Relaxed surfaces of Fe8In2Sn (C2/m)

Miller indices refer to the conventional cell with roughly a = 12.8 Å, b = 4.4 Å, c = 6.6 Å, beta = 118.0°. A slab's termination, or an adsorbate's site, needn't be the most stable one. Unless it was free, the lattice is the bulk crystal's, which may come from another functional.

A (20-1) slab (32 Fe, 8 In and 4 Sn atoms, net moment 85.5 μB), relaxed in r2SCAN:
44
Lattice="6.9865 0 0 -2.6311 8.1612 0 0 0 25.3172" pbc="T T F"
Sn 4.226 8.107 7.209
In 2.929 1.039 8.115
Fe 0.588 2.436 8.082
Fe -0.639 6.582 8.122
In 1.58 4.959 8.181
Fe 2.166 7.462 8.722
Fe 3.768 3.5 8.833
Fe 5.523 1.684 9.073
Fe 4.173 5.973 9.081
Fe -0.722 4.282 9.555
Fe 0.798 0.262 9.769
Fe 1.693 2.807 10.101
Fe 0.337 6.853 10.183
Fe 3.702 1.215 10.801
Fe 2.455 5.295 10.832
Fe 3.033 7.759 10.89
Fe 4.41 3.668 11.017
In -0.497 2.064 11.54
In -1.884 6.187 11.581
Fe 0.324 4.626 11.833
Fe 1.718 0.542 12.055
Sn 2.385 3.072 12.642
Sn 1.136 7.073 12.675
Fe 4.435 1.442 13.262
Fe 3.197 5.519 13.485
In 5.406 3.958 13.736
In 4.019 8.08 13.777
Fe -0.889 6.477 14.3
Fe 0.488 2.385 14.427
Fe 2.451 0.769 14.517
Fe 1.067 4.85 14.486
Fe 3.184 3.291 15.134
Fe 1.829 7.338 15.216
Fe 5.355 1.721 15.548
Fe 4.243 5.862 15.762
Fe 0.629 0.3 16.245
Fe -0.651 4.172 16.236
Fe -0.246 6.645 16.485
Fe 1.356 2.682 16.595
In 1.942 5.186 17.137
In 3.224 0.944 17.202
Fe 4.161 3.563 17.196
Fe 2.933 7.709 17.235
Sn 6.283 2.038 18.108

A (20-1) slab (16 Fe, 4 In and 2 Sn atoms, net moment 42.7 μB), relaxed in r2SCAN with the first 8 atoms held:
22
Lattice="4.2874 0 0 2.1437 6.6495 0 0 0 24.6555" pbc="T T F"
Fe 4.287 3.953 10.829
Fe 2.144 5.323 11.005
In 2.144 0.145 11.532
Fe 4.287 1.78 11.997
Sn 2.144 3.232 12.659
Fe 4.287 4.685 13.32
In 2.144 6.32 13.785
Fe 2.144 1.142 14.312
Sn 2.144 6.542 7.181
Fe 2.144 1.443 8.02
In 4.287 3.123 8.148
Fe 2.144 4.474 8.84
Fe 4.287 5.866 9.011
Fe 4.287 0.802 9.745
Fe 2.144 2.433 10.123
Fe 4.287 2.528 14.481
Fe 2.144 3.995 15.193
Fe 4.287 5.772 15.703
Fe 4.287 0.694 16.18
Fe 2.144 1.894 16.503
In 4.287 3.396 17.146
Fe 2.144 5.146 17.179

A (40-1) slab (32 Fe, 8 In and 4 Sn atoms, net moment 85.7 μB), relaxed in r2SCAN:
44
Lattice="4.2874 0 0 2.1437 11.4658 0 0 0 26.4414" pbc="T T F"
Sn 4.287 10.719 6.191
Fe 4.287 1.134 7.401
In 2.144 7.73 7.566
Fe 2.144 10.344 7.712
Fe 2.144 5.216 8.213
Fe 2.144 0.004 8.743
Fe 4.287 9.016 8.734
In 4.287 3.514 8.906
Fe 4.287 6.35 9.007
Fe 4.287 0.79 9.724
Fe 2.144 9.816 9.914
Fe 2.144 7.169 10.32
Fe 2.144 4.699 10.468
In 2.144 2.023 10.791
Fe 4.287 8.332 11.025
Fe 4.287 10.801 11.102
Sn 4.287 5.649 11.622
Fe 4.287 3.003 12.072
Fe 4.287 0.537 12.195
In 2.144 9.27 12.443
Fe 2.144 4.103 12.943
Fe 2.144 6.556 12.873
Fe 2.144 1.524 13.499
Fe 4.287 10.537 13.568
In 4.287 7.824 13.999
Fe 4.287 5.09 14.246
Fe 4.287 2.625 14.37
Sn 2.144 11.444 14.82
Fe 2.144 6.292 15.34
Fe 2.144 8.761 15.417
In 2.144 3.605 15.65
Fe 2.144 0.929 15.974
Fe 4.287 9.925 16.121
Fe 4.287 7.278 16.528
Fe 4.287 4.837 16.718
Fe 2.144 10.744 17.434
In 4.287 2.113 17.536
Fe 2.144 5.624 17.699
Fe 2.144 8.077 17.707
Fe 2.144 0.412 18.228
Fe 4.287 6.749 18.73
In 4.287 9.364 18.875
Fe 4.287 4.493 19.04
Sn 2.144 6.375 20.25

A (40-3) slab (40 Fe, 10 In and 5 Sn atoms, net moment 108.5 μB), relaxed in r2SCAN with the first 22 atoms held:
55
Lattice="4.2874 0 0 2.1437 17.4186 0 0 0 25.0802" pbc="T T F"
Fe 2.144 9.521 11.322
Fe 2.144 3.226 11.4
Fe 2.144 6.26 11.36
In 4.287 7.823 11.397
Fe 4.287 17.311 11.361
Sn 4.287 11.108 11.492
Fe 4.287 1.571 11.585
Fe 4.287 4.905 11.624
In 4.287 14.393 11.588
Fe 2.144 15.956 11.625
Fe 2.144 12.695 11.663
Fe 4.287 3.21 13.417
In 2.144 1.512 13.492
Fe 2.144 11 13.456
Fe 2.144 14.334 13.495
Fe 2.144 17.368 13.455
Sn 2.144 4.797 13.588
In 2.144 8.082 13.684
Fe 4.287 9.645 13.72
Fe 4.287 12.679 13.68
Fe 4.287 16.012 13.72
Fe 4.287 6.384 13.758
In 2.144 9.486 7.292
Fe 2.144 12.321 7.373
Fe 4.287 13.729 7.379
Fe 4.287 11.101 7.55
Fe 4.287 7.873 7.804
Sn 4.287 0.072 9.238
In 2.144 14.297 9.157
In 4.287 3.305 9.342
Fe 4.287 12.596 9.349
Fe 4.287 15.96 9.326
Fe 4.287 6.117 9.441
Fe 2.144 7.722 9.411
Fe 4.287 9.546 9.379
Fe 2.144 4.86 9.498
Fe 2.144 11.197 9.541
Fe 2.144 1.627 9.681
Fe 4.287 14.273 15.396
Fe 4.287 4.719 15.545
Fe 4.287 11.115 15.514
Fe 4.287 8.024 15.582
Fe 2.144 3.304 15.726
Fe 2.144 6.387 15.739
In 2.144 12.606 15.741
Fe 2.144 9.741 15.793
Fe 4.287 17.349 15.756
In 4.287 1.596 15.9
Sn 2.144 15.821 15.856
Fe 2.144 4.776 17.55
Fe 2.144 7.961 17.467
Fe 2.144 2.138 17.679
Fe 4.287 3.545 17.701
Sn 4.287 9.701 17.743
In 4.287 6.343 17.841

A (112) slab (40 Fe, 10 In and 5 Sn atoms, net moment 109.5 μB), relaxed in r2SCAN:
55
Lattice="6.7207 0 0 0.1037 10.7387 0 0 0 23.1868" pbc="T T F"
Sn 5.437 3.405 6.892
In 1.769 7.233 6.911
In 2.548 10.373 6.973
Fe 0.6 1.557 7.238
Fe 4.387 8.42 7.276
Fe 6.636 9.235 7.268
Fe 4.999 0.54 7.409
Fe 1.182 4.526 7.427
Fe 3.561 5.219 7.361
Fe 5.937 6.419 7.421
Fe 2.92 2.552 7.521
Fe 5.905 4.933 9.284
Fe 6.53 7.924 9.336
Fe 4.512 9.761 9.344
Fe 2.891 1.041 9.388
Fe 5.041 1.971 9.363
Sn 3.999 6.856 9.42
Fe 2.133 8.747 9.406
In 0.284 10.734 9.435
Fe 3.496 3.995 9.477
Fe 1.496 5.872 9.49
In 1.014 2.942 9.553
Fe 4.567 8.489 11.441
Fe 4.995 0.605 11.502
Fe 2.98 2.407 11.616
In 5.455 3.435 11.585
Fe 1.496 4.517 11.599
Fe 3.636 5.364 11.588
In 6.398 6.446 11.602
Fe 2.152 7.475 11.571
Sn 2.618 10.31 11.593
Fe 0.565 1.392 11.746
Fe 0.137 9.277 11.685
In 4.119 6.94 13.633
Fe 3.637 4.01 13.696
Fe 1.636 5.886 13.71
Fe 0.62 0.121 13.843
Fe 2.999 1.134 13.781
Sn 1.133 3.026 13.767
Fe 0.092 7.91 13.823
Fe 2.242 8.841 13.799
In 4.952 9.887 13.752
Fe 5.323 1.958 13.85
Fe 5.948 4.949 13.903
Fe 2.212 7.33 15.666
Fe 5.916 3.463 15.765
Fe 1.571 4.662 15.826
Fe 3.95 5.356 15.76
Fe 0.133 9.342 15.777
Fe 5.217 0.647 15.919
Fe 0.745 1.462 15.911
Fe 4.532 8.325 15.949
In 2.688 10.248 16.214
In 3.363 2.649 16.275
Sn 6.416 6.476 16.295
